Relaxed crystal structures

Y6BiO12 (R-3), relaxed in r2SCAN:
{"group": "R-3", "cell": {"a": 9.909, "c": 9.34}, "sites": [["Y", "18f", 0.0461, 0.2571, 0.6486], ["Bi", "3a", 0, 0, 0], ["O", "18f", 0.0349, 0.2214, 0.3993], ["O", "18f", 0.0416, 0.2018, 0.8885]]}

V4As3 (Cmcm), relaxed in r2SCAN:
{"group": "Cmcm", "cell": {"a": 3.369, "b": 13.831, "c": 18.453}, "sites": [["V", "4a", 0, 0, 0], ["V", "4c", 0, 0.0587, 0.25], ["V", "8f", 0, 0.2634, 0.164], ["V", "8f", 0, 0.3397, 0.9708], ["V", "8f", 0, 0.464, 0.1149], ["As", "8f", 0, 0.096, 0.1181], ["As", "8f", 0, 0.163, 0.9242], ["As", "4c", 0, 0.4197, 0.25], ["As", "4c", 0, 0.6965, 0.25]]}
